Relaxed structures: F-43m AlAs(110) on P63/mmc WSe2(0001)

4 cells of AlAs(110) on 10 of WSe2(0001), with [001] along [1-100]; the film is strained by +2.9% and +0.8% in the plane and −0.7% along its normal. The learned potential PET-MAD placed the film on the substrate, for up to three pairs of terminations. DFT then relaxed up to 6 Å on each side of the interface, with the rest of the substrate held and the rest of the film rigid, and the same atoms of each slab alone.

The interface (36 Al, 36 As, 80 Se and 40 W atoms), relaxed in r2SCAN+rVV10:
192
Lattice="0 5.7146 0 -16.4966 0 0 0 0 56" pbc="T T F"
Se -14.841 0.946 6.758
Se -11.541 0.946 6.758
Se -8.242 0.946 6.758
Se -4.942 0.946 6.758
Se -1.643 0.946 6.758
Se -16.49 3.803 6.758
Se -13.191 3.803 6.758
Se -9.892 3.803 6.758
Se -6.592 3.803 6.758
Se -3.293 3.803 6.758
W -16.493 1.898 8.421
W -13.194 1.898 8.421
W -9.894 1.898 8.421
W -6.595 1.898 8.421
W -3.296 1.898 8.421
W -14.843 4.755 8.421
W -11.544 4.755 8.421
W -8.245 4.755 8.421
W -4.945 4.755 8.421
W -1.646 4.755 8.421
Se -14.843 0.945 10.082
Se -11.544 0.945 10.082
Se -8.245 0.945 10.082
Se -4.945 0.945 10.082
Se -1.646 0.945 10.082
Se -16.493 3.803 10.082
Se -13.193 3.803 10.082
Se -9.894 3.803 10.082
Se -6.595 3.803 10.082
Se -3.296 3.803 10.082
Se -13.197 1.905 13.398
Se -9.898 1.905 13.398
Se -6.599 1.905 13.398
Se -3.299 1.905 13.398
Se 0 1.905 13.398
Se -14.847 4.762 13.398
Se -11.548 4.762 13.398
Se -8.248 4.762 13.398
Se -4.949 4.762 13.398
Se -1.65 4.762 13.398
W -14.847 0.952 15.064
W -11.548 0.952 15.064
W -8.248 0.952 15.064
W -4.949 0.952 15.064
W -1.65 0.952 15.064
W -13.197 3.81 15.064
W -9.898 3.81 15.064
W -6.599 3.81 15.064
W -3.299 3.81 15.064
W 0 3.81 15.064
Se -13.197 1.905 16.73
Se -9.898 1.905 16.73
Se -6.599 1.905 16.73
Se -3.299 1.905 16.73
Se 0 1.905 16.73
Se -14.847 4.762 16.73
Se -11.548 4.762 16.73
Se -8.248 4.762 16.73
Se -4.949 4.762 16.73
Se -1.65 4.762 16.73
Se -14.847 0.952 19.939
Se -11.548 0.952 19.939
Se -8.248 0.952 19.939
Se -4.949 0.952 19.939
Se -1.65 0.952 19.939
Se -13.197 3.81 19.939
Se -9.898 3.81 19.939
Se -6.599 3.81 19.939
Se -3.299 3.81 19.939
Se 0 3.81 19.939
W -13.197 1.905 21.606
W -9.898 1.905 21.606
W -6.599 1.905 21.606
W -3.299 1.905 21.606
W 0 1.905 21.606
W -14.847 4.762 21.606
W -11.548 4.762 21.606
W -8.248 4.762 21.606
W -4.949 4.762 21.606
W -1.65 4.762 21.606
Se -14.847 0.952 23.272
Se -11.548 0.952 23.272
Se -8.248 0.952 23.272
Se -4.949 0.952 23.272
Se -1.65 0.952 23.272
Se -13.197 3.81 23.272
Se -9.898 3.81 23.272
Se -6.599 3.81 23.272
Se -3.299 3.81 23.272
Se 0 3.81 23.272
Se -13.199 0.003 26.498
Se -9.9 0.01 26.497
Se -6.598 0.011 26.497
Se -3.298 0.004 26.498
Se -14.848 2.844 26.511
Se -1.649 2.845 26.511
Se -11.55 2.857 26.506
Se -8.249 2.866 26.503
Se -4.948 2.859 26.506
Se 0 5.714 26.499
W -13.195 1.899 28.176
W -9.896 1.909 28.167
W -6.6 1.91 28.167
W -3.303 1.901 28.174
W -0.001 1.894 28.18
W -14.847 4.756 28.156
W -11.548 4.77 28.158
W -8.249 4.779 28.159
W -4.949 4.772 28.159
W -1.65 4.758 28.157
Se -9.902 0.003 29.833
Se -6.596 0.005 29.834
Se -14.842 2.858 29.84
Se -11.539 2.872 29.828
Se -8.248 2.88 29.819
Se -4.957 2.873 29.827
Se -1.656 2.859 29.839
Se -13.204 5.701 29.827
Se -3.294 5.704 29.828
Se 0 5.692 29.823
As -12.422 1.387 33.029
As -8.304 1.378 33.021
As -4.187 1.385 33.028
As -0.057 1.398 33.039
Al -14.486 2.545 33.628
Al -10.363 2.539 33.644
Al -6.245 2.538 33.645
Al -2.123 2.545 33.63
Al -12.431 0.096 35.114
Al -8.304 0.096 35.116
Al -4.176 0.096 35.115
Al -0.055 0.098 35.115
As -14.49 4.412 35.176
As -10.366 4.413 35.179
As -6.242 4.413 35.18
As -2.117 4.412 35.176
As -12.428 1.515 37.154
As -8.304 1.517 37.154
As -4.179 1.515 37.154
As -0.055 1.516 37.155
Al -14.49 2.927 37.174
Al -10.366 2.928 37.176
Al -6.241 2.927 37.176
Al -2.117 2.928 37.174
Al -12.427 0.078 39.151
Al -8.303 0.078 39.151
Al -4.179 0.078 39.151
Al -0.055 0.078 39.151
As -14.489 4.39 39.151
As -10.365 4.39 39.151
As -6.241 4.39 39.151
As -2.117 4.39 39.151
As -12.427 1.533 41.14
As -8.303 1.533 41.14
As -4.179 1.533 41.14
As -0.055 1.533 41.14
Al -14.489 2.935 41.14
Al -10.365 2.935 41.14
Al -6.241 2.935 41.14
Al -2.117 2.935 41.14
Al -12.427 0.078 43.129
Al -8.303 0.078 43.129
Al -4.179 0.078 43.129
Al -0.055 0.078 43.129
As -14.489 4.39 43.129
As -10.365 4.39 43.129
As -6.241 4.39 43.129
As -2.117 4.39 43.129
As -12.426 1.508 45.13
As -8.302 1.508 45.13
As -4.178 1.508 45.13
As -0.054 1.508 45.13
Al -14.487 2.922 45.099
Al -10.363 2.922 45.099
Al -6.239 2.922 45.099
Al -2.115 2.922 45.099
As -14.49 4.4 47.091
As -10.366 4.4 47.091
As -6.241 4.4 47.091
As -2.117 4.4 47.091
Al -12.427 0.088 47.183
Al -8.302 0.088 47.183
Al -4.178 0.088 47.183
Al -0.054 0.088 47.183
Al -14.494 2.512 48.618
Al -10.369 2.512 48.618
Al -6.245 2.512 48.618
Al -2.121 2.512 48.618
As -12.432 1.374 49.273
As -8.308 1.374 49.273
As -4.184 1.374 49.273
As -0.06 1.374 49.273

The strained slab of F-43m AlAs(110) alone (36 Al and 36 As atoms), relaxed in r2SCAN+rVV10:
72
Lattice="0 5.7146 0 -16.4966 0 0 0 0 30.24" pbc="T T F"
As -12.432 1.376 6.988
As -8.309 1.376 6.988
As -4.184 1.376 6.988
As -0.06 1.376 6.988
Al -14.494 2.514 7.643
Al -10.37 2.514 7.642
Al -6.246 2.514 7.643
Al -2.122 2.514 7.642
Al -12.427 0.089 9.077
Al -8.303 0.089 9.077
Al -4.179 0.089 9.077
Al -0.055 0.089 9.077
As -14.49 4.402 9.169
As -10.366 4.402 9.168
As -6.242 4.402 9.169
As -2.118 4.402 9.168
As -12.427 1.51 11.13
As -8.303 1.51 11.13
As -4.179 1.51 11.13
As -0.055 1.51 11.13
Al -14.488 2.925 11.161
Al -10.364 2.925 11.161
Al -6.24 2.925 11.161
Al -2.116 2.925 11.161
Al -12.428 0.077 13.131
Al -8.304 0.077 13.131
Al -4.18 0.077 13.131
Al -0.056 0.077 13.131
As -14.49 4.389 13.131
As -10.366 4.389 13.131
As -6.242 4.389 13.131
As -2.118 4.389 13.131
As -12.428 1.532 15.12
As -8.304 1.532 15.12
As -4.18 1.532 15.12
As -0.056 1.532 15.12
Al -14.49 2.935 15.12
Al -10.366 2.935 15.12
Al -6.242 2.935 15.12
Al -2.118 2.935 15.12
Al -12.428 0.077 17.109
Al -8.304 0.077 17.109
Al -4.18 0.077 17.109
Al -0.056 0.077 17.109
As -14.49 4.389 17.109
As -10.366 4.389 17.109
As -6.242 4.389 17.109
As -2.118 4.389 17.109
As -12.427 1.507 19.109
As -8.303 1.507 19.109
As -4.179 1.507 19.109
As -0.055 1.507 19.109
Al -14.488 2.921 19.079
Al -10.364 2.921 19.079
Al -6.24 2.921 19.079
Al -2.115 2.921 19.079
As -14.491 4.399 21.071
As -10.366 4.399 21.071
As -6.242 4.399 21.071
As -2.118 4.399 21.071
Al -12.427 0.087 21.163
Al -8.303 0.087 21.163
Al -4.179 0.087 21.163
Al -0.055 0.087 21.163
Al -14.494 2.511 22.598
Al -10.37 2.511 22.598
Al -6.246 2.511 22.598
Al -2.122 2.511 22.598
As -12.433 1.373 23.252
As -8.309 1.373 23.252
As -4.184 1.373 23.252
As -0.06 1.373 23.252
